Relaxed structures: Cmmm Ta5B6(010) on P63/mmc WSe2(0001)

7 cells of Ta5B6(010) on 8 of WSe2(0001), with [001] along [11-20]; the film is strained by +4.0% and +0.5% in the plane and −0.8% along its normal. The learned potential PET-MAD placed the film on the substrate, for up to three pairs of terminations. DFT then relaxed up to 6 Å on each side of the interface, with the rest of the substrate held and the rest of the film rigid, and the same atoms of each slab alone.

The strained slab of Cmmm Ta5B6(010) alone (84 B and 70 Ta atoms), relaxed in r2SCAN+rVV10:
154
Lattice="3.2993 0 0 0 22.8584 0 0 0 34.56" pbc="T T F"
B 2.447 2.446 6.809
B 2.447 5.712 6.809
B 2.447 8.977 6.809
B 2.447 12.243 6.809
B 2.447 15.508 6.809
B 2.447 18.774 6.809
B 2.447 22.039 6.809
Ta 0.797 0.814 7.229
Ta 0.797 4.079 7.229
Ta 0.797 7.345 7.229
Ta 0.797 10.61 7.229
Ta 0.797 13.876 7.229
Ta 0.797 17.141 7.229
Ta 0.797 20.407 7.229
Ta 2.447 2.446 9.131
Ta 2.447 5.712 9.131
Ta 2.447 8.977 9.131
Ta 2.447 12.243 9.131
Ta 2.447 15.508 9.131
Ta 2.447 18.774 9.131
Ta 2.447 22.039 9.131
B 0.797 0.814 9.751
B 0.797 4.079 9.751
B 0.797 7.344 9.751
B 0.797 10.61 9.751
B 0.797 13.875 9.751
B 0.797 17.141 9.751
B 0.797 20.406 9.751
B 0.797 2.446 10.788
B 0.797 5.712 10.788
B 0.797 8.977 10.788
B 0.797 12.243 10.788
B 0.797 15.508 10.788
B 0.797 18.774 10.788
B 0.797 22.039 10.788
Ta 2.447 0.814 11.676
Ta 2.447 4.079 11.676
Ta 2.447 7.344 11.676
Ta 2.447 10.61 11.676
Ta 2.447 13.875 11.676
Ta 2.447 17.141 11.676
Ta 2.447 20.407 11.676
B 0.798 2.446 12.554
B 0.798 5.712 12.554
B 0.798 8.977 12.554
B 0.798 12.243 12.554
B 0.798 15.508 12.554
B 0.798 18.774 12.554
B 0.798 22.039 12.554
B 0.796 0.814 13.531
B 0.796 4.079 13.531
B 0.796 7.345 13.531
B 0.796 10.61 13.531
B 0.796 13.876 13.531
B 0.796 17.141 13.531
B 0.796 20.407 13.531
Ta 2.446 2.446 14.234
Ta 2.446 5.712 14.234
Ta 2.446 8.977 14.234
Ta 2.446 12.243 14.234
Ta 2.446 15.508 14.234
Ta 2.446 18.774 14.234
Ta 2.446 22.039 14.234
Ta 0.796 0.814 16.03
Ta 0.796 4.08 16.03
Ta 0.796 7.345 16.03
Ta 0.796 10.611 16.03
Ta 0.796 13.876 16.03
Ta 0.796 17.141 16.03
Ta 0.796 20.407 16.03
B 2.446 2.445 16.733
B 2.446 5.711 16.733
B 2.446 8.976 16.733
B 2.446 12.242 16.733
B 2.446 15.507 16.733
B 2.446 18.773 16.733
B 2.446 22.038 16.733
B 2.447 0.813 17.818
B 2.447 4.078 17.818
B 2.447 7.344 17.818
B 2.447 10.609 17.818
B 2.447 13.875 17.818
B 2.447 17.14 17.818
B 2.447 20.406 17.818
Ta 0.797 2.446 18.52
Ta 0.797 5.711 18.52
Ta 0.797 8.977 18.52
Ta 0.797 12.242 18.52
Ta 0.797 15.508 18.52
Ta 0.797 18.773 18.52
Ta 0.797 22.039 18.52
Ta 2.446 0.813 20.316
Ta 2.446 4.079 20.316
Ta 2.446 7.344 20.316
Ta 2.446 10.61 20.316
Ta 2.446 13.875 20.316
Ta 2.446 17.141 20.316
Ta 2.446 20.406 20.316
B 0.796 2.445 21.018
B 0.796 5.71 21.018
B 0.796 8.976 21.018
B 0.796 12.241 21.018
B 0.796 15.507 21.018
B 0.796 18.772 21.018
B 0.796 22.038 21.018
B 0.797 0.813 21.997
B 0.797 4.079 21.997
B 0.797 7.344 21.997
B 0.797 10.61 21.997
B 0.797 13.875 21.997
B 0.797 17.141 21.997
B 0.797 20.406 21.997
Ta 2.449 2.446 22.881
Ta 2.449 5.712 22.881
Ta 2.449 8.977 22.881
Ta 2.449 12.243 22.881
Ta 2.449 15.508 22.881
Ta 2.449 18.774 22.881
Ta 2.449 22.039 22.881
B 0.797 0.813 23.75
B 0.797 4.078 23.75
B 0.797 7.344 23.75
B 0.797 10.609 23.75
B 0.797 13.875 23.75
B 0.797 17.14 23.75
B 0.797 20.406 23.75
B 0.797 2.447 24.773
B 0.797 5.712 24.773
B 0.797 8.978 24.773
B 0.797 12.243 24.773
B 0.797 15.509 24.773
B 0.797 18.774 24.773
B 0.797 22.04 24.773
Ta 2.447 0.814 25.405
Ta 2.447 4.08 25.405
Ta 2.447 7.345 25.405
Ta 2.447 10.611 25.405
Ta 2.447 13.876 25.405
Ta 2.447 17.141 25.405
Ta 2.447 20.407 25.405
Ta 0.797 2.446 27.299
Ta 0.797 5.712 27.299
Ta 0.797 8.977 27.299
Ta 0.797 12.243 27.299
Ta 0.797 15.508 27.299
Ta 0.797 18.774 27.299
Ta 0.797 22.039 27.299
B 2.447 0.814 27.662
B 2.447 4.079 27.662
B 2.447 7.345 27.662
B 2.447 10.61 27.662
B 2.447 13.876 27.662
B 2.447 17.141 27.662
B 2.447 20.407 27.662

The interface (84 B, 64 Se, 70 Ta and 32 W atoms), relaxed in r2SCAN+rVV10:
250
Lattice="3.2993 0 0 0 22.8584 0 0 0 60.48" pbc="T T F"
Se 1.656 0.946 6.784
Se 0.006 3.803 6.784
Se 1.656 6.66 6.784
Se 0.006 9.518 6.784
Se 1.656 12.375 6.784
Se 0.006 15.232 6.784
Se 1.656 18.089 6.784
Se 0.006 20.947 6.784
W 0.004 1.898 8.448
W 1.653 4.755 8.448
W 0.004 7.613 8.448
W 1.653 10.47 8.448
W 0.004 13.327 8.448
W 1.653 16.185 8.448
W 0.004 19.042 8.448
W 1.653 21.899 8.448
Se 1.653 0.945 10.108
Se 0.004 3.802 10.108
Se 1.653 6.66 10.108
Se 0.004 9.517 10.108
Se 1.653 12.374 10.108
Se 0.004 15.232 10.108
Se 1.653 18.089 10.108
Se 0.004 20.946 10.108
Se 0 1.905 13.424
Se 1.65 4.762 13.424
Se 0 7.619 13.424
Se 1.65 10.477 13.424
Se 0 13.334 13.424
Se 1.65 16.191 13.424
Se 0 19.049 13.424
Se 1.65 21.906 13.424
W 1.65 0.952 15.09
W 0 3.81 15.09
W 1.65 6.667 15.09
W 0 9.524 15.09
W 1.65 12.382 15.09
W 0 15.239 15.09
W 1.65 18.096 15.09
W 0 20.953 15.09
Se 0 1.905 16.757
Se 1.65 4.762 16.757
Se 0 7.619 16.757
Se 1.65 10.477 16.757
Se 0 13.334 16.757
Se 1.65 16.191 16.757
Se 0 19.049 16.757
Se 1.65 21.906 16.757
Se 1.65 0.952 19.966
Se 0 3.81 19.966
Se 1.65 6.667 19.966
Se 0 9.524 19.966
Se 1.65 12.382 19.966
Se 0 15.239 19.966
Se 1.65 18.096 19.966
Se 0 20.953 19.966
W 0 1.905 21.632
W 1.65 4.762 21.632
W 0 7.619 21.632
W 1.65 10.477 21.632
W 0 13.334 21.632
W 1.65 16.191 21.632
W 0 19.049 21.632
W 1.65 21.906 21.632
Se 1.65 0.952 23.298
Se 0 3.81 23.298
Se 1.65 6.667 23.298
Se 0 9.524 23.298
Se 1.65 12.382 23.298
Se 0 15.239 23.298
Se 1.65 18.096 23.298
Se 0 20.953 23.298
Se 1.589 4.718 26.301
Se 3.244 7.65 26.272
Se 1.581 10.552 26.415
Se 3.249 1.816 26.49
Se 3.262 13.393 26.642
Se 1.544 21.834 26.713
Se 1.538 16.205 26.813
Se 3.268 19.018 26.84
W 1.595 6.664 27.912
W 3.238 3.832 28.004
W 3.225 9.493 28.01
W 1.594 0.994 28.23
W 1.623 12.325 28.233
W 3.178 15.184 28.436
W 3.19 20.982 28.435
W 1.625 18.082 28.514
Se 1.583 4.832 29.626
Se 3.246 7.553 29.598
Se 1.569 10.31 29.741
Se 3.269 2.071 29.818
Se 3.295 13.155 29.973
Se 1.498 22.059 30.038
Se 1.485 16.105 30.133
Se 0.021 19.096 30.159
B 2.368 1.274 32.678
B 2.363 4.551 32.667
B 2.359 7.837 32.671
B 2.36 11.112 32.672
B 2.364 14.376 32.684
B 2.369 17.624 32.692
B 2.364 20.873 32.686
Ta 0.702 2.912 33.049
Ta 0.675 12.748 33.014
Ta 0.764 16.006 33.019
Ta 0.67 19.253 33.017
Ta 0.749 22.506 33.029
Ta 0.708 6.194 33.067
Ta 0.728 9.473 33.058
Ta 2.367 1.292 34.975
Ta 2.359 4.56 34.973
Ta 2.364 7.831 34.975
Ta 2.359 11.101 34.971
Ta 2.364 14.365 34.974
Ta 2.365 17.627 34.98
Ta 2.362 20.887 34.978
B 0.714 2.925 35.561
B 0.712 6.195 35.566
B 0.71 9.468 35.562
B 0.714 12.733 35.554
B 0.712 15.995 35.559
B 0.716 19.258 35.561
B 0.713 22.519 35.558
B 0.714 1.298 36.742
B 0.712 4.565 36.741
B 0.713 7.831 36.743
B 0.711 11.098 36.739
B 0.713 14.364 36.741
B 0.714 17.628 36.745
B 0.713 20.892 36.743
Ta 2.363 2.93 37.415
Ta 2.362 6.197 37.417
Ta 2.361 9.466 37.415
Ta 2.363 12.731 37.412
Ta 2.362 15.995 37.414
Ta 2.364 19.259 37.416
Ta 2.363 22.524 37.415
Ta 0.713 1.3 39.219
Ta 0.713 4.566 39.219
Ta 0.713 7.831 39.219
Ta 0.713 11.097 39.219
Ta 0.713 14.362 39.219
Ta 0.713 17.627 39.219
Ta 0.713 20.893 39.219
B 2.363 2.932 39.921
B 2.363 6.197 39.921
B 2.363 9.463 39.921
B 2.363 12.728 39.921
B 2.363 15.994 39.921
B 2.363 19.259 39.921
B 2.363 22.524 39.921
B 2.363 1.3 40.899
B 2.363 4.566 40.899
B 2.363 7.831 40.899
B 2.363 11.096 40.899
B 2.363 14.362 40.899
B 2.363 17.627 40.899
B 2.363 20.893 40.899
Ta 0.716 2.933 41.784
Ta 0.716 6.199 41.784
Ta 0.716 9.464 41.784
Ta 0.716 12.73 41.784
Ta 0.716 15.995 41.784
Ta 0.716 19.261 41.784
Ta 0.716 22.526 41.784
B 2.364 1.3 42.671
B 2.364 4.566 42.671
B 2.364 7.831 42.671
B 2.364 11.097 42.671
B 2.364 14.362 42.671
B 2.364 17.628 42.671
B 2.364 20.893 42.671
B 2.363 2.934 43.648
B 2.363 6.199 43.648
B 2.363 9.464 43.648
B 2.363 12.73 43.648
B 2.363 15.995 43.648
B 2.363 19.261 43.648
B 2.363 22.526 43.648
Ta 0.713 1.3 44.35
Ta 0.713 4.566 44.35
Ta 0.713 7.831 44.35
Ta 0.713 11.097 44.35
Ta 0.713 14.362 44.35
Ta 0.713 17.628 44.35
Ta 0.713 20.893 44.35
Ta 2.363 2.934 46.147
Ta 2.363 6.199 46.147
Ta 2.363 9.465 46.147
Ta 2.363 12.73 46.147
Ta 2.363 15.996 46.147
Ta 2.363 19.261 46.147
Ta 2.363 22.527 46.147
B 0.713 1.299 46.85
B 0.713 4.565 46.85
B 0.713 7.83 46.85
B 0.713 11.096 46.85
B 0.713 14.361 46.85
B 0.713 17.627 46.85
B 0.713 20.892 46.85
B 0.714 2.933 47.934
B 0.714 6.198 47.934
B 0.714 9.463 47.934
B 0.714 12.729 47.934
B 0.714 15.995 47.934
B 0.714 19.26 47.934
B 0.714 22.525 47.934
Ta 2.363 1.3 48.636
Ta 2.363 4.565 48.636
Ta 2.363 7.831 48.636
Ta 2.363 11.096 48.636
Ta 2.363 14.362 48.636
Ta 2.363 17.627 48.636
Ta 2.363 20.893 48.636
Ta 0.711 2.932 50.437
Ta 0.711 6.197 50.437
Ta 0.711 9.463 50.437
Ta 0.711 12.728 50.437
Ta 0.711 15.994 50.437
Ta 0.711 19.259 50.437
Ta 0.711 22.525 50.437
B 2.361 1.299 51.138
B 2.361 4.565 51.138
B 2.361 7.83 51.138
B 2.361 11.096 51.138
B 2.361 14.361 51.138
B 2.361 17.627 51.138
B 2.361 20.892 51.138
B 2.362 2.93 52.092
B 2.362 6.196 52.092
B 2.362 9.461 52.092
B 2.362 12.727 52.092
B 2.362 15.992 52.092
B 2.362 19.258 52.092
B 2.362 22.523 52.092
Ta 0.712 1.297 53.064
Ta 0.712 4.562 53.064
Ta 0.712 7.828 53.064
Ta 0.712 11.093 53.064
Ta 0.712 14.359 53.064
Ta 0.712 17.624 53.064
Ta 0.712 20.89 53.064
B 2.364 2.933 53.778
B 2.364 6.199 53.778
B 2.364 9.464 53.778
B 2.364 12.73 53.778
B 2.364 15.995 53.778
B 2.364 19.261 53.778
B 2.364 22.526 53.778

The strained slab of Cmmm Ta5B6(010) alone (84 B and 70 Ta atoms), relaxed in r2SCAN+rVV10:
154
Lattice="3.2993 0 0 0 22.8584 0 0 0 34.56" pbc="T T F"
B 2.355 1.297 6.682
B 2.355 4.562 6.682
B 2.355 7.828 6.682
B 2.355 11.093 6.682
B 2.355 14.359 6.682
B 2.355 17.624 6.682
B 2.355 20.889 6.682
Ta 0.705 2.929 7.095
Ta 0.705 6.195 7.095
Ta 0.705 9.46 7.095
Ta 0.705 12.726 7.095
Ta 0.705 15.991 7.095
Ta 0.705 19.257 7.095
Ta 0.705 22.522 7.095
Ta 2.354 1.297 9.001
Ta 2.354 4.562 9.001
Ta 2.354 7.828 9.001
Ta 2.354 11.093 9.001
Ta 2.354 14.359 9.001
Ta 2.354 17.624 9.001
Ta 2.354 20.89 9.001
B 0.705 2.929 9.599
B 0.705 6.195 9.599
B 0.705 9.46 9.599
B 0.705 12.726 9.599
B 0.705 15.991 9.599
B 0.705 19.257 9.599
B 0.705 22.522 9.599
B 0.705 1.298 10.773
B 0.705 4.564 10.773
B 0.705 7.829 10.773
B 0.705 11.095 10.773
B 0.705 14.36 10.773
B 0.705 17.626 10.773
B 0.705 20.891 10.773
Ta 2.354 2.931 11.448
Ta 2.354 6.196 11.448
Ta 2.354 9.461 11.448
Ta 2.354 12.727 11.448
Ta 2.354 15.992 11.448
Ta 2.354 19.258 11.448
Ta 2.354 22.523 11.448
Ta 0.705 1.298 13.252
Ta 0.705 4.564 13.252
Ta 0.705 7.829 13.252
Ta 0.705 11.095 13.252
Ta 0.705 14.36 13.252
Ta 0.705 17.626 13.252
Ta 0.705 20.891 13.252
B 2.355 2.93 13.954
B 2.355 6.195 13.954
B 2.355 9.461 13.954
B 2.355 12.726 13.954
B 2.355 15.992 13.954
B 2.355 19.257 13.954
B 2.355 22.523 13.954
B 2.355 1.298 14.932
B 2.355 4.564 14.932
B 2.355 7.829 14.932
B 2.355 11.095 14.932
B 2.355 14.36 14.932
B 2.355 17.625 14.932
B 2.355 20.891 14.932
Ta 0.708 2.931 15.817
Ta 0.708 6.197 15.817
Ta 0.708 9.462 15.817
Ta 0.708 12.728 15.817
Ta 0.708 15.993 15.817
Ta 0.708 19.259 15.817
Ta 0.708 22.524 15.817
B 2.356 1.298 16.704
B 2.356 4.564 16.704
B 2.356 7.829 16.704
B 2.356 11.095 16.704
B 2.356 14.36 16.704
B 2.356 17.626 16.704
B 2.356 20.891 16.704
B 2.355 2.932 17.681
B 2.355 6.197 17.681
B 2.355 9.463 17.681
B 2.355 12.728 17.681
B 2.355 15.994 17.681
B 2.355 19.259 17.681
B 2.355 22.524 17.681
Ta 0.705 1.298 18.383
Ta 0.705 4.564 18.383
Ta 0.705 7.829 18.383
Ta 0.705 11.095 18.383
Ta 0.705 14.36 18.383
Ta 0.705 17.626 18.383
Ta 0.705 20.891 18.383
Ta 2.355 2.932 20.179
Ta 2.355 6.197 20.179
Ta 2.355 9.463 20.179
Ta 2.355 12.728 20.179
Ta 2.355 15.994 20.179
Ta 2.355 19.259 20.179
Ta 2.355 22.525 20.179
B 0.705 1.298 20.883
B 0.705 4.563 20.883
B 0.705 7.828 20.883
B 0.705 11.094 20.883
B 0.705 14.359 20.883
B 0.705 17.625 20.883
B 0.705 20.89 20.883
B 0.706 2.931 21.967
B 0.706 6.196 21.967
B 0.706 9.462 21.967
B 0.706 12.727 21.967
B 0.706 15.993 21.967
B 0.706 19.258 21.967
B 0.706 22.523 21.967
Ta 2.355 1.298 22.669
Ta 2.355 4.563 22.669
Ta 2.355 7.829 22.669
Ta 2.355 11.094 22.669
Ta 2.355 14.36 22.669
Ta 2.355 17.625 22.669
Ta 2.355 20.891 22.669
Ta 0.703 2.93 24.47
Ta 0.703 6.196 24.47
Ta 0.703 9.461 24.47
Ta 0.703 12.726 24.47
Ta 0.703 15.992 24.47
Ta 0.703 19.257 24.47
Ta 0.703 22.523 24.47
B 2.353 1.298 25.171
B 2.353 4.563 25.171
B 2.353 7.828 25.171
B 2.353 11.094 25.171
B 2.353 14.359 25.171
B 2.353 17.625 25.171
B 2.353 20.89 25.171
B 2.354 2.928 26.125
B 2.354 6.194 26.125
B 2.354 9.46 26.125
B 2.354 12.725 26.125
B 2.354 15.99 26.125
B 2.354 19.256 26.125
B 2.354 22.521 26.125
Ta 0.704 1.295 27.097
Ta 0.704 4.56 27.097
Ta 0.704 7.826 27.097
Ta 0.704 11.091 27.097
Ta 0.704 14.357 27.097
Ta 0.704 17.622 27.097
Ta 0.704 20.888 27.097
B 2.356 2.932 27.811
B 2.356 6.197 27.811
B 2.356 9.462 27.811
B 2.356 12.728 27.811
B 2.356 15.993 27.811
B 2.356 19.259 27.811
B 2.356 22.524 27.811

The interface (84 B, 64 Se, 70 Ta and 32 W atoms), relaxed in r2SCAN+rVV10:
250
Lattice="3.2993 0 0 0 22.8584 0 0 0 60.48" pbc="T T F"
Se 1.656 0.946 6.974
Se 0.006 3.803 6.974
Se 1.656 6.66 6.974
Se 0.006 9.518 6.974
Se 1.656 12.375 6.974
Se 0.006 15.232 6.974
Se 1.656 18.089 6.974
Se 0.006 20.947 6.974
W 0.004 1.898 8.637
W 1.653 4.755 8.637
W 0.004 7.613 8.637
W 1.653 10.47 8.637
W 0.004 13.327 8.637
W 1.653 16.185 8.637
W 0.004 19.042 8.637
W 1.653 21.899 8.637
Se 1.653 0.945 10.298
Se 0.004 3.802 10.298
Se 1.653 6.66 10.298
Se 0.004 9.517 10.298
Se 1.653 12.374 10.298
Se 0.004 15.232 10.298
Se 1.653 18.089 10.298
Se 0.004 20.946 10.298
Se 0 1.905 13.614
Se 1.65 4.762 13.614
Se 0 7.619 13.614
Se 1.65 10.477 13.614
Se 0 13.334 13.614
Se 1.65 16.191 13.614
Se 0 19.049 13.614
Se 1.65 21.906 13.614
W 1.65 0.952 15.28
W 0 3.81 15.28
W 1.65 6.667 15.28
W 0 9.524 15.28
W 1.65 12.382 15.28
W 0 15.239 15.28
W 1.65 18.096 15.28
W 0 20.953 15.28
Se 0 1.905 16.946
Se 1.65 4.762 16.946
Se 0 7.619 16.946
Se 1.65 10.477 16.946
Se 0 13.334 16.946
Se 1.65 16.191 16.946
Se 0 19.049 16.946
Se 1.65 21.906 16.946
Se 1.65 0.952 20.156
Se 0 3.81 20.156
Se 1.65 6.667 20.156
Se 0 9.524 20.156
Se 1.65 12.382 20.156
Se 0 15.239 20.156
Se 1.65 18.096 20.156
Se 0 20.953 20.156
W 0 1.905 21.822
W 1.65 4.762 21.822
W 0 7.619 21.822
W 1.65 10.477 21.822
W 0 13.334 21.822
W 1.65 16.191 21.822
W 0 19.049 21.822
W 1.65 21.906 21.822
Se 1.65 0.952 23.488
Se 0 3.81 23.488
Se 1.65 6.667 23.488
Se 0 9.524 23.488
Se 1.65 12.382 23.488
Se 0 15.239 23.488
Se 1.65 18.096 23.488
Se 0 20.953 23.488
Se 0.079 1.955 26.69
Se 0.079 19.016 26.718
Se 1.725 21.917 26.664
Se 1.731 4.812 26.826
Se 0.081 7.611 26.847
Se 1.732 10.488 26.813
Se 0.08 13.377 26.848
Se 1.73 16.142 26.9
W 1.729 0.974 28.337
W 0.076 20.951 28.334
W 0.082 3.786 28.436
W 1.73 18.138 28.428
W 1.732 6.688 28.538
W 0.083 9.533 28.476
W 1.731 12.394 28.482
W 0.081 15.228 28.596
Se 0.082 1.861 30.047
Se 1.725 21.926 29.979
Se 1.734 10.486 30.14
Se 0.081 19.104 30.085
Se 1.733 4.638 30.177
Se 0.083 7.676 30.192
Se 0.08 13.257 30.225
Se 1.733 16.336 30.215
B 1.75 3.9 32.187
B 1.757 10.425 32.176
B 1.754 16.946 32.201
B 1.749 0.569 32.363
B 1.749 7.059 32.404
B 1.748 13.789 32.37
B 1.749 20.286 32.355
Ta 0.1 2.15 32.902
Ta 0.098 18.687 32.929
Ta 0.1 8.689 33.042
Ta 0.1 12.14 33.052
Ta 0.101 21.849 33.124
Ta 0.099 5.572 33.163
Ta 0.1 15.282 33.172
B 1.749 3.904 33.922
B 1.747 10.432 33.898
B 1.749 16.949 33.928
B 1.751 0.634 34.03
B 1.751 13.677 34.042
B 1.75 20.202 34.023
B 1.751 7.167 34.065
B 1.75 2.269 34.913
B 1.75 8.796 34.932
B 1.75 12.056 34.933
B 1.75 18.582 34.92
B 1.75 5.525 35.003
B 1.75 15.321 34.994
B 1.751 21.854 35.005
Ta 0.101 3.881 35.644
Ta 0.1 10.425 35.624
Ta 0.101 16.967 35.645
Ta 0.101 0.643 35.686
Ta 0.101 7.164 35.698
Ta 0.101 13.682 35.689
Ta 0.101 20.206 35.684
Ta 1.752 2.26 37.464
Ta 1.752 5.526 37.464
Ta 1.752 8.791 37.464
Ta 1.752 12.057 37.464
Ta 1.752 15.322 37.464
Ta 1.752 18.588 37.464
Ta 1.752 21.853 37.464
B 0.102 0.626 38.167
B 0.102 3.891 38.167
B 0.102 7.157 38.167
B 0.102 10.422 38.167
B 0.102 13.688 38.167
B 0.102 16.953 38.167
B 0.102 20.219 38.167
B 0.102 2.259 39.251
B 0.102 5.525 39.251
B 0.102 8.79 39.251
B 0.102 12.056 39.251
B 0.102 15.321 39.251
B 0.102 18.587 39.251
B 0.102 21.852 39.251
Ta 1.752 0.626 39.954
Ta 1.752 3.892 39.954
Ta 1.752 7.157 39.954
Ta 1.752 10.423 39.954
Ta 1.752 13.688 39.954
Ta 1.752 16.954 39.954
Ta 1.752 20.219 39.954
Ta 0.101 2.259 41.75
Ta 0.101 5.525 41.75
Ta 0.101 8.79 41.75
Ta 0.101 12.056 41.75
Ta 0.101 15.321 41.75
Ta 0.101 18.587 41.75
Ta 0.101 21.852 41.75
B 1.752 0.626 42.452
B 1.752 3.891 42.452
B 1.752 7.157 42.452
B 1.752 10.422 42.452
B 1.752 13.687 42.452
B 1.752 16.953 42.452
B 1.752 20.218 42.452
B 1.752 2.259 43.431
B 1.752 5.525 43.431
B 1.752 8.79 43.431
B 1.752 12.056 43.431
B 1.752 15.321 43.431
B 1.752 18.587 43.431
B 1.752 21.852 43.431
Ta 0.104 0.627 44.315
Ta 0.104 3.893 44.315
Ta 0.104 7.158 44.315
Ta 0.104 10.424 44.315
Ta 0.104 13.689 44.315
Ta 0.104 16.954 44.315
Ta 0.104 20.22 44.315
B 1.753 2.26 45.202
B 1.753 5.525 45.202
B 1.753 8.791 45.202
B 1.753 12.056 45.202
B 1.753 15.322 45.202
B 1.753 18.587 45.202
B 1.753 21.852 45.202
B 1.751 0.627 46.179
B 1.751 3.893 46.179
B 1.751 7.158 46.179
B 1.751 10.424 46.179
B 1.751 13.689 46.179
B 1.751 16.955 46.179
B 1.751 20.22 46.179
Ta 0.102 2.26 46.881
Ta 0.102 5.525 46.881
Ta 0.102 8.791 46.881
Ta 0.102 12.056 46.881
Ta 0.102 15.322 46.881
Ta 0.102 18.587 46.881
Ta 0.102 21.853 46.881
Ta 1.752 0.626 48.675
Ta 1.752 3.891 48.675
Ta 1.752 7.157 48.675
Ta 1.752 10.422 48.675
Ta 1.752 13.688 48.675
Ta 1.752 16.953 48.675
Ta 1.752 20.219 48.675
B 0.103 2.258 49.36
B 0.103 5.524 49.36
B 0.103 8.789 49.36
B 0.103 12.055 49.36
B 0.103 15.32 49.36
B 0.103 18.585 49.36
B 0.103 21.851 49.36
B 0.103 0.624 50.48
B 0.103 3.889 50.48
B 0.103 7.155 50.48
B 0.103 10.421 50.48
B 0.103 13.686 50.48
B 0.103 16.951 50.48
B 0.103 20.217 50.48
Ta 1.753 2.256 51.117
Ta 1.753 5.522 51.117
Ta 1.753 8.787 51.117
Ta 1.753 12.053 51.117
Ta 1.753 15.318 51.117
Ta 1.753 18.584 51.117
Ta 1.753 21.849 51.117
Ta 0.102 0.623 53.023
Ta 0.102 3.889 53.023
Ta 0.102 7.154 53.023
Ta 0.102 10.42 53.023
Ta 0.102 13.685 53.023
Ta 0.102 16.951 53.023
Ta 0.102 20.216 53.023
B 1.752 2.256 53.382
B 1.752 5.521 53.382
B 1.752 8.787 53.382
B 1.752 12.052 53.382
B 1.752 15.318 53.382
B 1.752 18.583 53.382
B 1.752 21.849 53.382

The strained slab of Cmmm Ta5B6(010) alone (84 B and 70 Ta atoms), relaxed in r2SCAN+rVV10:
154
Lattice="3.2993 0 0 0 22.8584 0 0 0 34.56" pbc="T T F"
B 1.818 0.626 6.73
B 1.818 3.891 6.73
B 1.818 7.157 6.73
B 1.818 10.422 6.73
B 1.818 13.687 6.73
B 1.818 16.953 6.73
B 1.818 20.218 6.73
Ta 0.168 2.257 7.459
Ta 0.168 5.523 7.459
Ta 0.168 8.788 7.459
Ta 0.168 12.054 7.459
Ta 0.168 15.319 7.459
Ta 0.168 18.585 7.459
Ta 0.168 21.85 7.459
B 1.818 0.625 8.425
B 1.818 3.89 8.425
B 1.818 7.156 8.425
B 1.818 10.421 8.425
B 1.818 13.687 8.425
B 1.818 16.952 8.425
B 1.818 20.218 8.425
B 1.818 2.258 9.396
B 1.818 5.524 9.396
B 1.818 8.789 9.396
B 1.818 12.055 9.396
B 1.818 15.32 9.396
B 1.818 18.585 9.396
B 1.818 21.851 9.396
Ta 0.168 0.625 10.104
Ta 0.168 3.891 10.104
Ta 0.168 7.156 10.104
Ta 0.168 10.422 10.104
Ta 0.168 13.687 10.104
Ta 0.168 16.953 10.104
Ta 0.168 20.218 10.104
Ta 1.818 2.258 11.892
Ta 1.818 5.524 11.892
Ta 1.818 8.789 11.892
Ta 1.818 12.055 11.892
Ta 1.818 15.32 11.892
Ta 1.818 18.585 11.892
Ta 1.818 21.851 11.892
B 0.168 0.624 12.595
B 0.168 3.889 12.595
B 0.168 7.155 12.595
B 0.168 10.42 12.595
B 0.168 13.686 12.595
B 0.168 16.951 12.595
B 0.168 20.217 12.595
B 0.169 2.257 13.679
B 0.169 5.522 13.679
B 0.169 8.788 13.679
B 0.169 12.053 13.679
B 0.169 15.319 13.679
B 0.169 18.584 13.679
B 0.169 21.85 13.679
Ta 1.819 0.624 14.381
Ta 1.819 3.89 14.381
Ta 1.819 7.155 14.381
Ta 1.819 10.421 14.381
Ta 1.819 13.686 14.381
Ta 1.819 16.952 14.381
Ta 1.819 20.217 14.381
Ta 0.168 2.257 16.178
Ta 0.168 5.523 16.178
Ta 0.168 8.788 16.178
Ta 0.168 12.054 16.178
Ta 0.168 15.319 16.178
Ta 0.168 18.585 16.178
Ta 0.168 21.85 16.178
B 1.818 0.623 16.88
B 1.818 3.889 16.88
B 1.818 7.154 16.88
B 1.818 10.42 16.88
B 1.818 13.685 16.88
B 1.818 16.951 16.88
B 1.818 20.216 16.88
B 1.819 2.257 17.858
B 1.819 5.523 17.858
B 1.819 8.788 17.858
B 1.819 12.054 17.858
B 1.819 15.319 17.858
B 1.819 18.585 17.858
B 1.819 21.85 17.858
Ta 0.171 0.625 18.743
Ta 0.171 3.89 18.743
Ta 0.171 7.156 18.743
Ta 0.171 10.421 18.743
Ta 0.171 13.687 18.743
Ta 0.171 16.952 18.743
Ta 0.171 20.218 18.743
B 1.819 2.257 19.63
B 1.819 5.523 19.63
B 1.819 8.788 19.63
B 1.819 12.054 19.63
B 1.819 15.319 19.63
B 1.819 18.585 19.63
B 1.819 21.85 19.63
B 1.818 0.625 20.607
B 1.818 3.891 20.607
B 1.818 7.156 20.607
B 1.818 10.422 20.607
B 1.818 13.687 20.607
B 1.818 16.953 20.607
B 1.818 20.218 20.607
Ta 0.168 2.258 21.309
Ta 0.168 5.523 21.309
Ta 0.168 8.789 21.309
Ta 0.168 12.054 21.309
Ta 0.168 15.319 21.309
Ta 0.168 18.585 21.309
Ta 0.168 21.85 21.309
Ta 1.819 0.624 23.103
Ta 1.819 3.889 23.103
Ta 1.819 7.155 23.103
Ta 1.819 10.42 23.103
Ta 1.819 13.686 23.103
Ta 1.819 16.951 23.103
Ta 1.819 20.217 23.103
B 0.169 2.256 23.788
B 0.169 5.521 23.788
B 0.169 8.787 23.788
B 0.169 12.052 23.788
B 0.169 15.318 23.788
B 0.169 18.583 23.788
B 0.169 21.849 23.788
B 0.17 0.622 24.907
B 0.17 3.887 24.907
B 0.17 7.153 24.907
B 0.17 10.418 24.907
B 0.17 13.684 24.907
B 0.17 16.949 24.907
B 0.17 20.215 24.907
Ta 1.819 2.254 25.545
Ta 1.819 5.52 25.545
Ta 1.819 8.785 25.545
Ta 1.819 12.051 25.545
Ta 1.819 15.316 25.545
Ta 1.819 18.582 25.545
Ta 1.819 21.847 25.545
Ta 0.169 0.621 27.45
Ta 0.169 3.887 27.45
Ta 0.169 7.152 27.45
Ta 0.169 10.418 27.45
Ta 0.169 13.683 27.45
Ta 0.169 16.949 27.45
Ta 0.169 20.214 27.45
B 1.819 2.254 27.81
B 1.819 5.519 27.81
B 1.819 8.785 27.81
B 1.819 12.05 27.81
B 1.819 15.316 27.81
B 1.819 18.581 27.81
B 1.819 21.847 27.81
